Relaxed structures from a DFT study of N on O's site in amorphous In-Ga-Zn oxide (In:Ga:Zn = 2:2:1)

They can include metastable forms and reference structures, such as a clean host or a free molecule. Learned potentials proposed many of the starting structures, and made any amorphous part.

A periodic cell (Ga28In28NO97Zn14, charge +1), relaxed in r2SCAN:
168
Lattice="12.855 0 0 0 12.855 0 0 0 12.855" pbc="T T T"
Ga 9.998 2.886 0.021
O 1.999 12.545 0.016
O 5.494 3.735 0.136
Ga 12.443 6.622 0.08
Zn 7.836 9.649 0.315
O 1.173 7.423 0.361
O 10.825 7.514 0.371
O 9.66 4.685 0.505
O 8.393 2.244 0.648
Ga 0.413 3.673 0.833
In 7.485 4.581 0.805
O 8.142 11.617 0.782
O 11.611 2.711 0.99
O 5.796 9.933 1.029
O 3.656 1.156 1.126
O 3.257 9.105 1.055
O 0.954 10.293 1.289
In 6.062 11.918 1.33
O 10.986 10.722 1.44
O 12.745 0.264 1.469
Ga 1.854 0.789 1.588
In 5.367 2.197 1.555
O 12.694 5.297 1.621
O 3.45 5.07 1.79
Ga 1.413 8.571 1.832
O 1.501 2.695 1.983
O 8.472 8.914 1.993
Zn 10.779 4.951 2.067
O 7.536 6.129 2.188
In 10.622 8.474 2.234
Ga 12.675 11.375 2.157
Ga 11.543 1.334 2.358
Ga 4.41 9.641 2.44
O 6.584 0.737 2.489
O 9.875 0.575 2.585
O 6.877 3.497 2.589
In 9.279 11.359 2.647
Ga 7.145 7.859 2.744
In 8.36 1.974 2.862
Ga 2.866 3.641 2.858
O 5.322 8.073 2.911
Zn 4.127 6.525 2.99
O 12.632 8.561 3.001
O 4.734 11.475 2.993
Zn 0.952 5.851 3.225
O 2.17 7.379 3.216
O 1.976 0.071 3.263
O 9.717 3.673 3.315
O 10.44 6.545 3.264
O 4.29 2.645 3.481
O 3.001 9.872 3.836
In 8.612 5.493 3.91
O 10.109 9.789 3.879
O 12.278 11.727 3.9
O 12.057 1.906 4.017
O 7.683 11.408 3.973
Ga 3.044 11.729 4.174
O 2.266 4.643 4.288
In 6.066 12.765 4.365
In 5.947 3.672 4.48
O 5.093 5.679 4.529
O 7.747 7.474 4.537
O 12.624 5.111 4.615
O 7.282 1.752 4.829
Ga 2.154 8.518 4.753
In 12.007 9.891 4.821
Ga 11.378 6.404 4.95
In 0.532 0.501 4.958
In 10.962 3.319 5.096
Zn 9.232 8.544 5.135
Zn 3.565 1.843 5.346
O 4.186 12.842 5.306
O 7.423 4.798 5.537
O 1.73 2.188 5.562
O 10.08 5.262 5.613
O 1.755 11.752 5.576
Ga 1.075 3.942 5.73
O 11.135 8.017 5.719
O 3.377 7.627 5.785
Ga 8.116 11.318 5.772
O 0.802 9.051 5.904
In 3.619 5.479 5.967
O 9.358 12.714 5.976
O 4.893 3.057 6.214
In 6.533 6.742 6.216
Ga 8.362 1.421 6.283
O 6.535 12.037 6.373
O 9.447 2.89 6.5
O 8.577 9.736 6.487
O 12.369 3.404 6.694
O 11.356 10.47 6.85
Zn 4.715 11.744 6.941
O 12.604 0.302 6.988
Ga 8.787 4.739 6.963
O 2.082 4.783 7.057
O 5.761 8.437 7.244
Ga 3.903 8.541 7.304
O 8.335 6.617 7.35
Ga 12.283 8.323 7.381
In 1.212 10.994 7.357
O 5.143 5.493 7.507
O 12.762 6.568 7.508
O 3.48 10.322 7.534
In 10.736 12.523 7.558
Ga 5.809 3.757 7.675
Ga 9.809 9.742 7.84
O 8.064 1.132 8.049
Zn 11.915 4.902 7.989
O 7.558 3.951 8.231
O 2.013 0.648 8.329
In 0.032 1.983 8.323
Zn 1.593 6.24 8.359
O 10.642 8.22 8.442
O 3.146 7.453 8.545
O 10.046 4.961 8.554
O 0.427 9.448 8.552
Ga 9.5 6.796 8.747
O 10.754 1.46 8.78
O 4.827 12.531 8.809
O 5.404 2.524 9.026
Ga 6.412 8.593 9.009
O 9.849 11.227 8.977
In 3.678 1.495 9.115
In 9.049 2.72 9.141
N 1.846 12.184 9.08
O 0.265 3.941 9.186
O 8.122 9.211 9.151
In 6.677 0.422 9.294
O 6.367 6.869 9.624
In 4.379 6.323 9.716
In 3.617 10.877 9.751
O 5.056 9.385 10.01
Ga 8.597 10.61 10.211
O 1.772 6.088 10.332
Ga 0.275 9.674 10.372
O 0.104 1.631 10.475
O 7.509 1.908 10.639
O 4.315 4.47 10.628
Zn 11.129 1.367 10.716
O 9.461 6.878 10.65
O 7.484 11.933 10.699
Ga 0.695 4.662 10.781
In 6.144 3.496 10.932
In 1.19 0.044 11.004
O 3.18 1.214 11.033
O 10.115 3.142 11.034
O 2.053 9.601 10.983
O 12.223 8.278 11.087
O 12.537 11.3 11.089
Zn 7.429 6.782 11.224
Zn 10.075 5.121 11.36
Zn 2.104 7.651 11.469
Ga 10.473 8.214 11.497
O 7.577 4.904 11.581
O 9.608 9.881 11.649
O 12.047 5.304 11.717
O 4.007 7.036 11.814
O 4.096 11.248 11.85
O 10.123 0.413 12.022
O 6.983 8.4 12.044
In 4.955 8.977 12.165
In 7.992 0.509 12.253
O 1.592 4.045 12.318
Ga 3.933 0.227 12.366
In 10.94 11.418 12.36
In 3.608 4.962 12.556
O 5.839 0.578 12.707
Zn 2.359 10.561 12.803

A periodic cell (Ga28In28NO97Zn14, charge +1), relaxed in HSE06:
168
Lattice="12.855 0 0 0 12.855 0 0 0 12.855" pbc="T T T"
Ga 9.992 2.884 0.025
O 1.982 12.558 0.001
Ga 12.435 6.605 0.109
O 5.481 3.708 0.154
Zn 7.812 9.635 0.342
O 1.147 7.437 0.37
O 10.836 7.526 0.367
O 9.649 4.675 0.506
O 8.402 2.223 0.655
Ga 0.416 3.667 0.83
In 7.476 4.564 0.821
O 8.135 11.61 0.8
O 11.611 2.71 0.987
O 5.778 9.946 1.009
O 3.666 1.117 1.138
O 3.246 9.119 1.06
O 0.957 10.31 1.311
In 6.067 11.916 1.344
O 10.985 10.747 1.432
O 12.752 0.275 1.497
Ga 1.857 0.779 1.592
In 5.36 2.178 1.564
O 12.689 5.285 1.62
O 3.436 5.078 1.781
Ga 1.399 8.585 1.833
O 1.52 2.694 1.961
O 8.464 8.865 1.993
Zn 10.77 4.933 2.074
O 7.53 6.093 2.212
In 10.61 8.467 2.232
Ga 12.668 11.385 2.167
Ga 11.547 1.345 2.369
Ga 4.41 9.642 2.435
O 6.581 0.735 2.494
O 9.881 0.587 2.599
O 6.877 3.475 2.591
In 9.294 11.382 2.64
Ga 7.142 7.824 2.757
In 8.357 1.968 2.869
Ga 2.866 3.648 2.855
O 5.324 8.07 2.888
Zn 4.121 6.528 2.987
O 12.609 8.57 2.987
O 4.757 11.464 2.998
Zn 0.951 5.857 3.229
O 2.154 7.401 3.218
O 1.981 0.067 3.269
O 9.719 3.666 3.325
O 10.43 6.539 3.262
O 4.293 2.661 3.467
O 3.019 9.884 3.848
In 8.618 5.48 3.922
O 10.108 9.794 3.855
O 12.297 11.717 3.915
O 12.056 1.905 4.03
O 7.714 11.428 3.968
Ga 3.054 11.736 4.177
O 2.261 4.651 4.274
In 6.082 12.759 4.364
In 5.948 3.678 4.475
O 5.077 5.66 4.516
O 7.745 7.456 4.547
O 12.626 5.124 4.62
Ga 2.159 8.535 4.75
O 7.303 1.735 4.82
In 11.996 9.887 4.814
Ga 11.367 6.4 4.942
In 0.541 0.505 4.968
In 10.968 3.313 5.105
Zn 9.228 8.554 5.115
Zn 3.577 1.848 5.335
O 4.204 12.844 5.293
O 1.74 2.197 5.53
O 7.427 4.791 5.531
O 10.083 5.252 5.61
O 1.775 11.776 5.595
Ga 1.085 3.944 5.72
O 11.136 8.014 5.703
O 3.374 7.638 5.785
Ga 8.124 11.32 5.766
O 0.802 9.071 5.886
In 3.626 5.502 5.964
O 9.355 12.708 6.016
O 4.936 3.025 6.206
In 6.559 6.726 6.241
Ga 8.365 1.418 6.286
O 6.539 12.023 6.348
O 9.451 2.885 6.489
O 8.567 9.732 6.472
O 12.382 3.412 6.689
O 11.329 10.45 6.833
Zn 4.729 11.758 6.94
O 12.59 0.347 6.984
Ga 8.797 4.724 6.965
O 2.089 4.803 7.032
O 5.777 8.424 7.246
Ga 3.929 8.532 7.3
O 8.342 6.595 7.364
Ga 12.265 8.346 7.373
In 1.293 10.962 7.356
O 5.166 5.486 7.466
O 12.762 6.598 7.524
O 3.506 10.312 7.537
In 10.76 12.5 7.552
Ga 5.818 3.753 7.669
Ga 9.784 9.737 7.83
O 8.002 1.167 8.042
Zn 11.937 4.912 7.982
O 7.568 3.947 8.231
In 12.851 1.991 8.327
Zn 1.6 6.256 8.348
O 2.035 0.636 8.352
O 10.625 8.221 8.426
O 10.064 4.959 8.547
O 3.176 7.435 8.529
O 0.416 9.475 8.532
Ga 9.522 6.777 8.742
O 10.717 1.449 8.775
O 4.848 12.539 8.814
O 5.371 2.567 9.045
Ga 6.407 8.598 9.016
O 9.848 11.222 8.96
In 3.693 1.482 9.127
In 9.023 2.704 9.148
O 8.105 9.236 9.146
N 1.876 12.186 9.067
O 0.264 3.935 9.195
In 6.684 0.418 9.32
O 6.343 6.878 9.631
In 4.365 6.35 9.764
In 3.624 10.887 9.758
O 5.046 9.391 10.012
Ga 8.613 10.614 10.21
O 1.773 6.103 10.325
O 0.084 1.586 10.442
Ga 0.27 9.692 10.353
O 9.466 6.871 10.647
Zn 11.107 1.352 10.706
O 7.482 1.907 10.653
O 4.323 4.506 10.665
O 7.51 11.942 10.698
Ga 0.698 4.684 10.775
In 1.199 0.035 10.982
O 3.189 1.206 11.033
O 10.093 3.131 11.038
In 6.125 3.497 10.956
O 2.041 9.611 10.971
O 12.215 8.301 11.057
O 12.535 11.308 11.087
Zn 7.428 6.784 11.216
Zn 10.089 5.115 11.366
Zn 2.08 7.664 11.482
Ga 10.481 8.21 11.49
O 7.533 4.909 11.616
O 9.621 9.878 11.637
O 12.052 5.32 11.714
O 3.988 7.056 11.833
O 4.08 11.251 11.839
O 10.112 0.383 12.013
O 6.97 8.404 12.039
In 4.954 8.982 12.16
In 7.99 0.5 12.265
O 1.584 4.064 12.315
In 10.943 11.405 12.35
Ga 3.929 0.218 12.368
In 3.603 4.966 12.57
O 5.842 0.549 12.715
Zn 2.345 10.567 12.801

A periodic cell (Ga28In28NO97Zn14, net moment 1 μB), relaxed in r2SCAN:
168
Lattice="12.855 0 0 0 12.855 0 0 0 12.855" pbc="T T T"
Ga 10.016 2.898 0.04
O 5.338 3.722 0.253
O 1.119 7.519 0.347
O 10.739 7.594 0.338
Zn 7.829 9.684 0.318
O 9.666 4.702 0.485
O 8.409 2.257 0.648
In 7.448 4.527 0.793
O 8.194 11.641 0.775
O 11.654 2.595 0.914
Ga 0.469 3.58 0.855
O 3.334 9.126 1.056
O 5.827 9.993 1.071
O 1.101 10.416 1.2
O 3.751 0.753 1.26
O 12.743 0.082 1.422
O 10.914 10.694 1.421
Ga 1.844 0.608 1.511
In 6.117 11.958 1.469
In 5.255 2.161 1.612
O 12.794 5.158 1.635
O 3.226 5.412 1.719
Ga 1.468 8.678 1.794
O 1.554 2.501 1.945
Zn 10.89 5.031 1.98
O 8.464 8.972 2.011
O 7.546 6.143 2.132
In 10.591 8.528 2.233
Ga 12.63 11.145 2.194
Ga 11.579 1.224 2.292
Ga 4.432 9.663 2.503
O 9.868 0.568 2.556
O 6.583 0.791 2.585
O 6.899 3.517 2.611
Zn 1.445 5.699 2.75
Ga 7.172 7.865 2.723
In 9.255 11.374 2.695
In 8.372 1.998 2.863
Zn 4.277 6.463 2.896
O 5.354 8.089 2.935
O 12.591 9.066 2.883
O 4.794 11.466 3.144
O 9.76 3.697 3.235
O 10.506 6.596 3.198
O 2.005 7.515 3.2
O 1.974 0.046 3.264
O 4.32 2.615 3.441
Ga 2.535 2.945 3.484
In 8.627 5.466 3.833
O 12.055 1.863 3.946
O 10.064 9.808 3.927
O 3.003 9.905 3.87
O 12.22 11.764 3.889
O 7.656 11.486 4.012
O 2.321 4.657 4.24
Ga 3.078 11.771 4.221
In 6.029 0.015 4.474
In 5.901 3.63 4.48
O 12.607 5.046 4.546
O 5.138 5.701 4.522
O 7.782 7.457 4.501
Ga 2.126 8.536 4.752
In 0.488 0.461 4.912
O 7.277 1.792 4.895
Ga 11.429 6.388 4.871
In 11.957 9.963 4.876
In 11.023 3.358 4.994
O 1.751 2.309 5.091
Zn 9.235 8.512 5.174
O 4.146 0.058 5.431
O 7.435 4.779 5.467
O 10.079 5.302 5.537
O 1.762 11.792 5.615
Ga 1.019 4.124 5.664
O 11.184 8.004 5.675
O 3.329 7.593 5.774
Ga 8.113 11.348 5.799
In 3.642 5.435 5.929
O 0.79 9.097 5.924
O 9.376 12.733 5.995
Zn 3.347 1.755 6.15
In 6.538 6.705 6.148
O 4.79 3.136 6.221
Ga 8.411 1.466 6.307
O 9.522 2.911 6.404
O 6.534 12.05 6.448
O 8.602 9.759 6.492
O 12.418 3.406 6.648
Ga 8.806 4.722 6.88
O 11.371 10.524 6.882
O 12.679 0.305 7.013
O 2.067 4.824 7.023
Zn 4.701 11.732 6.979
O 5.774 8.402 7.216
O 8.337 6.625 7.285
Ga 3.914 8.483 7.275
Ga 12.283 8.275 7.354
In 1.238 10.953 7.373
O 5.146 5.509 7.508
O 12.779 6.535 7.499
O 3.505 10.264 7.513
In 10.758 12.61 7.582
Ga 5.789 3.76 7.688
O 2.259 1.693 7.805
Ga 9.839 9.777 7.845
Zn 11.889 4.889 7.981
O 8.101 1.136 8.07
O 7.577 3.918 8.106
In 0.165 2.065 8.248
Zn 1.612 6.238 8.383
O 10.626 8.208 8.407
O 10.023 4.968 8.514
O 3.177 7.449 8.583
O 0.4 9.383 8.562
O 10.779 1.564 8.748
Ga 9.458 6.786 8.712
O 4.712 12.553 8.834
O 5.368 2.496 8.961
Ga 6.456 8.559 8.964
O 9.854 11.271 8.967
O 8.137 9.236 9.137
In 6.575 0.524 9.232
In 8.99 2.76 9.192
O 0.187 3.97 9.238
In 3.531 1.518 9.29
N 1.906 11.825 9.262
O 6.437 6.85 9.602
In 4.455 6.293 9.698
In 3.708 10.764 9.755
O 5.164 9.35 10.057
Ga 8.533 10.702 10.138
O 0.215 1.546 10.365
O 1.685 6.151 10.369
Ga 0.25 9.536 10.378
O 7.463 1.931 10.636
O 4.205 4.494 10.65
O 9.38 6.848 10.625
O 7.411 11.997 10.634
Zn 11.196 1.504 10.658
Ga 0.673 4.683 10.815
In 0.902 12.622 10.93
O 10.123 3.176 11.041
O 2.007 9.549 11.023
In 5.841 3.24 11.058
O 12.07 8.194 11.076
O 12.349 11.103 11.101
O 4.093 1.631 11.194
Zn 7.345 6.66 11.28
Zn 10.098 5.145 11.376
Zn 2.215 7.639 11.512
Ga 10.263 8.253 11.479
O 7.364 4.779 11.592
O 9.487 9.932 11.612
O 12.028 5.374 11.711
O 4.073 7.06 11.782
O 4.14 11.245 11.833
O 10.133 0.474 11.918
In 7.987 0.54 12.218
O 7.01 8.272 12.193
In 5.021 8.94 12.238
Ga 4.062 0.216 12.348
O 1.577 3.95 12.281
In 10.781 11.466 12.401
In 3.554 4.984 12.605
Ga 12.395 6.93 12.592
O 2.054 12.723 12.593
Zn 2.468 10.613 12.743
O 5.949 0.561 12.82

A periodic cell (Ga28In28NO97Zn14, net moment 1 μB), relaxed in HSE06:
168
Lattice="12.855 0 0 0 12.855 0 0 0 12.855" pbc="T T T"
Ga 10.016 2.897 0.044
O 5.321 3.697 0.268
O 1.089 7.539 0.348
O 10.732 7.629 0.321
Zn 7.809 9.681 0.341
O 9.668 4.694 0.49
O 8.419 2.245 0.656
In 7.454 4.509 0.816
O 8.176 11.64 0.794
O 11.653 2.587 0.911
Ga 0.474 3.568 0.864
O 5.809 10.003 1.048
O 3.33 9.128 1.056
O 1.119 10.439 1.232
O 3.74 0.752 1.253
O 10.907 10.719 1.406
O 12.748 0.088 1.452
Ga 1.838 0.599 1.519
In 6.112 11.957 1.47
In 5.243 2.146 1.625
O 12.805 5.12 1.668
O 3.244 5.447 1.702
Ga 1.454 8.693 1.79
O 1.564 2.494 1.944
Zn 10.9 5.02 1.992
O 8.464 8.935 2.008
O 7.535 6.111 2.161
In 10.583 8.53 2.228
Ga 12.617 11.145 2.201
Ga 11.581 1.232 2.304
Ga 4.435 9.66 2.495
O 9.87 0.578 2.573
O 6.573 0.788 2.586
O 6.897 3.497 2.614
Zn 1.473 5.713 2.73
Ga 7.183 7.839 2.738
In 9.264 11.394 2.685
In 8.367 1.992 2.869
Zn 4.341 6.433 2.884
O 5.368 8.088 2.914
O 12.559 9.092 2.863
O 4.806 11.459 3.134
O 9.757 3.691 3.248
O 10.501 6.599 3.194
O 1.952 7.544 3.201
O 1.983 0.05 3.278
O 4.317 2.639 3.434
Ga 2.53 2.944 3.489
In 8.632 5.449 3.848
O 10.062 9.818 3.908
O 3.03 9.909 3.886
O 12.239 11.755 3.905
O 12.053 1.86 3.959
O 7.681 11.498 4.003
O 2.314 4.657 4.232
Ga 3.082 11.775 4.227
In 6.04 0.001 4.467
In 5.908 3.614 4.485
O 5.144 5.679 4.526
O 7.785 7.439 4.512
O 12.588 5.035 4.569
Ga 2.137 8.542 4.746
In 0.488 0.459 4.921
O 7.289 1.775 4.884
Ga 11.418 6.382 4.864
In 11.946 9.962 4.873
In 11.03 3.355 5.005
O 1.754 2.314 5.092
Zn 9.234 8.523 5.155
O 4.16 0.055 5.418
O 7.437 4.765 5.47
O 10.072 5.301 5.533
O 1.778 11.814 5.64
Ga 1.021 4.127 5.66
O 11.194 8.002 5.661
O 3.33 7.593 5.771
Ga 8.119 11.347 5.788
In 3.647 5.442 5.921
O 0.799 9.113 5.908
O 9.366 12.73 6.027
Zn 3.347 1.752 6.15
O 4.824 3.109 6.227
In 6.557 6.682 6.165
Ga 8.409 1.464 6.309
O 9.521 2.907 6.391
O 6.532 12.027 6.413
O 8.596 9.758 6.478
O 12.428 3.413 6.656
Ga 8.819 4.71 6.885
O 11.351 10.506 6.869
O 12.645 0.366 6.986
O 2.071 4.845 7.002
Zn 4.713 11.744 6.977
O 5.79 8.381 7.219
O 8.334 6.604 7.301
Ga 3.941 8.463 7.268
Ga 12.258 8.283 7.352
In 1.331 10.867 7.354
O 5.158 5.501 7.482
O 12.775 6.556 7.52
O 3.535 10.245 7.509
In 10.776 12.6 7.572
Ga 5.809 3.762 7.684
O 2.268 1.709 7.82
Ga 9.821 9.779 7.833
Zn 11.911 4.888 7.989
O 8.029 1.165 8.058
O 7.593 3.922 8.119
In 0.167 2.069 8.241
Zn 1.615 6.252 8.377
O 10.604 8.211 8.394
O 10.041 4.971 8.507
O 0.393 9.383 8.549
O 3.202 7.431 8.57
O 10.73 1.547 8.746
Ga 9.474 6.769 8.706
O 4.713 12.575 8.83
O 9.851 11.274 8.948
O 5.374 2.534 8.984
Ga 6.452 8.559 8.972
O 8.117 9.265 9.132
In 8.97 2.735 9.196
In 6.56 0.544 9.268
In 3.55 1.561 9.282
O 0.195 3.959 9.257
N 1.913 11.776 9.251
O 6.411 6.856 9.614
In 4.443 6.3 9.726
In 3.735 10.786 9.764
O 5.159 9.357 10.062
Ga 8.533 10.724 10.124
O 0.188 1.493 10.322
O 1.689 6.16 10.37
Ga 0.25 9.549 10.364
Zn 11.173 1.487 10.643
O 9.379 6.845 10.619
O 7.419 12.017 10.63
O 7.452 1.936 10.656
O 4.214 4.507 10.673
Ga 0.679 4.699 10.821
In 0.925 12.611 10.906
O 10.11 3.168 11.046
O 1.99 9.546 11.027
In 5.84 3.25 11.081
O 12.043 8.224 11.055
O 12.361 11.114 11.096
O 4.098 1.622 11.181
Zn 7.344 6.657 11.276
Zn 10.115 5.14 11.384
Zn 2.214 7.644 11.531
Ga 10.235 8.266 11.464
O 7.331 4.784 11.638
O 9.483 9.949 11.594
O 12.037 5.405 11.708
O 4.069 7.064 11.791
O 4.125 11.262 11.823
O 10.117 0.448 11.913
In 7.982 0.536 12.232
O 7.006 8.275 12.188
In 5.026 8.928 12.237
Ga 4.052 0.223 12.347
O 1.573 3.959 12.288
In 10.79 11.457 12.381
Ga 12.377 6.982 12.548
In 3.557 4.968 12.613
O 2.04 12.733 12.584
Zn 2.462 10.611 12.74
O 5.945 0.548 12.827

A periodic cell (Ga28In28NO97Zn14, charge -1), relaxed in r2SCAN:
168
Lattice="12.855 0 0 0 12.855 0 0 0 12.855" pbc="T T T"
Ga 10.017 2.896 0.034
O 5.309 3.682 0.231
O 10.749 7.623 0.308
Zn 7.844 9.683 0.314
O 1.119 7.505 0.365
O 9.664 4.701 0.481
O 8.409 2.261 0.65
In 7.427 4.512 0.766
O 8.197 11.635 0.772
O 11.651 2.591 0.916
Ga 0.476 3.56 0.86
O 3.334 9.114 1.082
O 5.844 9.969 1.106
O 1.103 10.407 1.213
O 3.757 0.736 1.264
O 12.742 0.08 1.431
O 10.923 10.694 1.403
Ga 1.854 0.583 1.518
In 6.122 11.944 1.475
In 5.252 2.147 1.611
O 12.802 5.112 1.675
O 3.232 5.401 1.728
Ga 1.468 8.67 1.808
O 1.559 2.476 1.944
Zn 10.896 5.022 1.972
O 8.472 8.946 1.998
O 7.53 6.131 2.12
In 10.596 8.524 2.223
Ga 12.629 11.144 2.194
Ga 11.58 1.225 2.297
O 9.866 0.575 2.543
Ga 4.43 9.656 2.525
O 6.583 0.787 2.585
O 6.888 3.513 2.596
Ga 7.166 7.857 2.715
In 9.274 11.38 2.676
Zn 1.446 5.691 2.756
In 8.368 2.001 2.864
Zn 4.25 6.476 2.916
O 12.59 9.053 2.878
O 5.351 8.083 2.955
O 9.758 3.694 3.234
O 10.507 6.59 3.183
O 2.023 7.502 3.207
O 4.79 11.461 3.158
O 1.973 0.015 3.273
O 4.321 2.604 3.441
Ga 2.536 2.941 3.478
In 8.627 5.47 3.819
O 10.07 9.814 3.912
O 3.005 9.888 3.898
O 12.204 11.768 3.884
O 12.039 1.851 3.963
O 7.666 11.497 3.97
O 2.321 4.645 4.244
Ga 3.069 11.752 4.257
In 6.012 0.022 4.468
In 5.899 3.642 4.47
O 5.128 5.708 4.535
O 7.779 7.456 4.493
O 12.599 5.058 4.564
Ga 2.112 8.517 4.774
In 0.49 0.451 4.912
O 7.274 1.798 4.893
Ga 11.416 6.401 4.873
In 11.967 9.967 4.883
In 11.022 3.369 4.999
O 1.734 2.3 5.067
Zn 9.233 8.517 5.16
O 7.432 4.788 5.45
O 4.132 0.043 5.46
O 10.067 5.306 5.53
O 1.716 11.743 5.616
Ga 1.014 4.118 5.665
O 11.145 8.006 5.676
Ga 8.147 11.357 5.746
O 3.33 7.582 5.785
O 0.744 9.026 5.897
In 3.642 5.417 5.953
O 9.402 12.747 5.971
Zn 3.341 1.779 6.156
O 4.774 3.166 6.191
In 6.526 6.703 6.15
Ga 8.412 1.464 6.303
O 9.512 2.918 6.394
O 6.567 12.057 6.388
O 8.562 9.759 6.468
O 12.415 3.406 6.657
Ga 8.783 4.718 6.873
O 11.306 10.523 6.855
O 2.014 4.899 7.005
Zn 4.777 11.652 6.969
O 12.731 0.268 7.077
O 5.753 8.394 7.222
O 8.326 6.622 7.285
Ga 12.309 8.362 7.347
Ga 3.886 8.485 7.286
O 5.135 5.482 7.539
O 3.496 10.265 7.509
In 1.317 11.222 7.536
O 12.744 6.608 7.592
In 10.763 12.619 7.587
Ga 5.737 3.705 7.717
O 2.295 1.949 7.781
Ga 9.798 9.786 7.826
Zn 11.889 4.915 7.974
O 8.15 1.119 8.07
O 7.546 3.885 8.084
In 0.223 2.095 8.278
Zn 1.595 6.264 8.409
O 10.616 8.241 8.41
O 10.008 4.965 8.497
O 0.409 9.539 8.539
O 3.172 7.451 8.605
O 10.796 1.581 8.735
Ga 9.474 6.793 8.692
O 4.891 12.389 8.803
O 5.303 2.383 8.918
Ga 6.443 8.568 8.969
O 9.843 11.283 8.956
O 8.117 9.267 9.125
In 6.608 0.54 9.232
In 3.442 1.126 9.211
In 8.993 2.776 9.187
O 0.15 3.997 9.257
N 2.156 12.123 9.3
O 6.45 6.856 9.594
In 4.472 6.29 9.697
In 3.682 10.741 9.785
O 5.136 9.32 10.065
Ga 8.536 10.717 10.138
O 0.206 1.555 10.395
O 1.685 6.153 10.397
Ga 0.278 9.57 10.364
Zn 11.196 1.509 10.648
O 7.46 1.951 10.636
O 9.39 6.853 10.61
O 4.194 4.503 10.652
O 7.436 12.013 10.659
Ga 0.677 4.682 10.829
In 0.951 12.624 10.905
In 5.733 3.144 11.021
O 10.122 3.188 11.038
O 12.085 8.217 11.04
O 2.014 9.523 11.046
O 4.095 1.528 11.113
O 12.367 11.125 11.093
Zn 7.338 6.651 11.281
Zn 10.105 5.157 11.383
Ga 10.271 8.27 11.442
Zn 2.238 7.632 11.534
O 7.319 4.774 11.583
O 9.505 9.947 11.599
O 12.032 5.389 11.726
O 4.095 7.056 11.802
O 10.136 0.493 11.926
O 4.171 11.201 11.888
In 7.987 0.549 12.222
O 7.024 8.293 12.163
In 5.028 8.954 12.249
Ga 4.066 0.194 12.348
O 1.579 3.945 12.291
In 10.803 11.484 12.386
Ga 12.403 6.973 12.546
In 3.562 4.988 12.608
O 2.057 12.693 12.616
O 5.956 0.557 12.833
Zn 2.468 10.605 12.756
